Relaxed structures: Im-3m Li(110) on P63/mmc Dy(10-10)

16 cells of Li(110) on 7 of Dy(10-10), with [1-13] along [1-21-6]; the film is strained by +2.5% and +0.8% in the plane and −0.8% along its normal. The learned potential PET-MAD placed the film on the substrate, for up to three pairs of terminations. DFT then relaxed up to 6 Å on each side of the interface, with the rest of the substrate held and the rest of the film rigid, and the same atoms of each slab alone.

The interface (Dy56Li80), relaxed in r2SCAN+rVV10:
136
Lattice="3.6199 11.1267 0 -10.8597 5.5633 0 0 0 35.84" pbc="T T F"
Dy -5.444 4.171 6.747
Dy -1.824 4.171 6.747
Dy -9.064 9.735 6.747
Dy -5.444 9.735 6.747
Dy -1.824 9.735 6.747
Dy 1.796 9.735 6.747
Dy -5.444 15.298 6.747
Dy -0.016 1.386 7.856
Dy -7.255 6.949 7.856
Dy -3.635 6.949 7.856
Dy -0.016 6.949 7.856
Dy -7.255 12.513 7.856
Dy -3.635 12.513 7.856
Dy -0.016 12.513 7.856
Dy -7.247 4.171 9.833
Dy -3.627 4.171 9.833
Dy -0.007 4.171 9.833
Dy -7.247 9.734 9.833
Dy -3.627 9.734 9.833
Dy -0.007 9.734 9.833
Dy -7.247 15.298 9.833
Dy -1.814 1.388 10.916
Dy -9.053 6.952 10.916
Dy -5.434 6.952 10.916
Dy -1.814 6.952 10.916
Dy 1.806 6.952 10.916
Dy -5.434 12.515 10.916
Dy -1.814 12.515 10.916
Dy -5.429 4.17 13.075
Dy -1.816 4.171 13.061
Dy -9.064 9.735 13.075
Dy -5.442 9.74 13.059
Dy -1.821 9.732 13.07
Dy 1.807 9.736 13.07
Dy -5.43 15.291 13.059
Dy 0.013 1.393 14.057
Dy -3.644 6.948 14.058
Dy -7.245 6.953 14.06
Dy -0.012 6.956 14.061
Dy -7.257 12.501 14.058
Dy -3.615 12.53 14.058
Dy 0 12.512 14.06
Dy -0.037 4.164 16.148
Dy -3.653 9.754 16.111
Dy -7.219 15.28 16.111
Dy -7.234 4.147 16.168
Dy -3.592 4.176 16.152
Dy -0.007 9.733 16.18
Dy -7.257 9.759 16.169
Dy -1.781 1.303 17.012
Dy -5.45 6.941 17.043
Dy -9.042 6.961 17.042
Dy -1.852 7.035 17.014
Dy -5.437 12.518 17.03
Dy 1.776 6.96 17.053
Dy -1.787 12.511 17.053
Li -4.541 3.951 19.243
Li -2.266 9.66 19.16
Li 2.223 9.794 19.154
Li 0.837 4.402 19.252
Li -5.027 10.274 19.27
Li -5.876 14.753 19.275
Li -7.136 5.233 19.421
Li -7.408 8.685 19.422
Li -1.779 2.811 19.638
Li -1.936 5.544 19.649
Li 0.051 7.973 19.641
Li -0.086 11.476 19.637
Li -7.519 11.992 19.725
Li -3.375 13.027 19.724
Li -10.322 6.515 19.791
Li -4.236 7.401 19.81
Li -4.165 2.186 21.857
Li 0.516 6.161 21.865
Li -7.237 6.954 21.85
Li -2.187 7.659 21.924
Li 2.684 8.395 21.88
Li -2.706 11.076 21.883
Li 2.148 11.814 21.925
Li -5.445 12.515 21.872
Li 0.875 2.82 21.955
Li -4.5 5.503 21.958
Li -6.845 3.564 22.065
Li -4.996 9.08 22.063
Li -0.013 9.73 22.07
Li -7.667 10.345 22.072
Li -5.892 15.974 22.055
Li -1.806 4.166 22.2
Li -1.568 2.436 24.402
Li -4.283 3.827 24.402
Li 0.694 4.522 24.402
Li -6.998 5.218 24.402
Li -2.02 5.913 24.402
Li -9.713 6.608 24.402
Li -4.735 7.304 24.402
Li 0.242 7.999 24.402
Li -7.45 8.695 24.402
Li -2.473 9.39 24.402
Li 2.505 10.086 24.402
Li -5.188 10.781 24.402
Li -0.21 11.476 24.402
Li -7.903 12.172 24.402
Li -2.925 12.867 24.402
Li -5.64 14.258 24.402
Li -1.343 0.699 26.805
Li -4.057 2.09 26.805
Li -6.772 3.481 26.805
Li -1.795 4.176 26.805
Li -9.487 4.871 26.805
Li -4.51 5.567 26.805
Li 0.467 6.262 26.805
Li -7.225 6.958 26.805
Li -2.248 7.653 26.805
Li -9.94 8.348 26.805
Li -4.962 9.044 26.805
Li 0.015 9.739 26.805
Li -7.677 10.435 26.805
Li -2.7 11.13 26.805
Li -5.415 12.521 26.805
Li -8.13 13.912 26.805
Li -1.575 2.437 29.156
Li -4.29 3.828 29.156
Li 0.688 4.524 29.156
Li -7.005 5.219 29.156
Li -2.027 5.915 29.156
Li -9.72 6.61 29.156
Li -4.742 7.305 29.156
Li 0.235 8.001 29.156
Li -7.457 8.696 29.156
Li -2.48 9.392 29.156
Li 2.498 10.087 29.156
Li -5.195 10.782 29.156
Li -0.217 11.478 29.156
Li -7.91 12.173 29.156
Li -2.932 12.869 29.156
Li -5.647 14.26 29.156

The strained slab of Im-3m Li(110) alone (Li80), relaxed in r2SCAN+rVV10:
80
Lattice="3.6199 11.1267 0 -10.8597 5.5633 0 0 0 23.04" pbc="T T F"
Li -1.568 2.432 6.769
Li -4.283 3.823 6.769
Li 0.694 4.518 6.769
Li -6.998 5.214 6.769
Li -2.021 5.909 6.769
Li -9.713 6.604 6.769
Li -4.736 7.3 6.769
Li 0.242 7.995 6.769
Li -7.45 8.691 6.769
Li -2.473 9.386 6.769
Li 2.504 10.082 6.769
Li -5.188 10.777 6.769
Li -0.211 11.472 6.769
Li -7.903 12.168 6.769
Li -2.926 12.863 6.769
Li -5.64 14.254 6.769
Li -1.335 0.693 9.118
Li -4.05 2.084 9.118
Li -6.765 3.475 9.118
Li -1.788 4.17 9.118
Li -9.48 4.866 9.118
Li -4.503 5.561 9.118
Li 0.475 6.257 9.118
Li -7.218 6.952 9.118
Li -2.24 7.647 9.118
Li -9.932 8.343 9.118
Li -4.955 9.038 9.118
Li 0.022 9.734 9.118
Li -7.67 10.429 9.118
Li -2.693 11.124 9.118
Li -5.407 12.515 9.118
Li -8.122 13.906 9.118
Li -1.56 2.43 11.517
Li -4.275 3.821 11.517
Li 0.702 4.516 11.517
Li -6.99 5.211 11.517
Li -2.012 5.907 11.517
Li -9.705 6.602 11.517
Li -4.727 7.298 11.517
Li 0.25 7.993 11.517
Li -7.442 8.688 11.517
Li -2.465 9.384 11.517
Li 2.513 10.079 11.517
Li -5.18 10.775 11.517
Li -0.202 11.47 11.517
Li -7.895 12.166 11.517
Li -2.917 12.861 11.517
Li -5.632 14.252 11.517
Li -1.335 0.693 13.92
Li -4.049 2.083 13.92
Li -6.764 3.474 13.92
Li -1.787 4.17 13.92
Li -9.479 4.865 13.92
Li -4.502 5.561 13.92
Li 0.475 6.256 13.92
Li -7.217 6.951 13.92
Li -2.24 7.647 13.92
Li -9.932 8.342 13.92
Li -4.954 9.038 13.92
Li 0.023 9.733 13.92
Li -7.669 10.428 13.92
Li -2.692 11.124 13.92
Li -5.407 12.515 13.92
Li -8.122 13.906 13.92
Li -1.567 2.431 16.271
Li -4.282 3.822 16.271
Li 0.696 4.518 16.271
Li -6.997 5.213 16.271
Li -2.019 5.908 16.271
Li -9.712 6.604 16.271
Li -4.734 7.299 16.271
Li 0.243 7.995 16.271
Li -7.449 8.69 16.271
Li -2.472 9.385 16.271
Li 2.506 10.081 16.271
Li -5.187 10.776 16.271
Li -0.209 11.472 16.271
Li -7.902 12.167 16.271
Li -2.924 12.863 16.271
Li -5.639 14.253 16.271
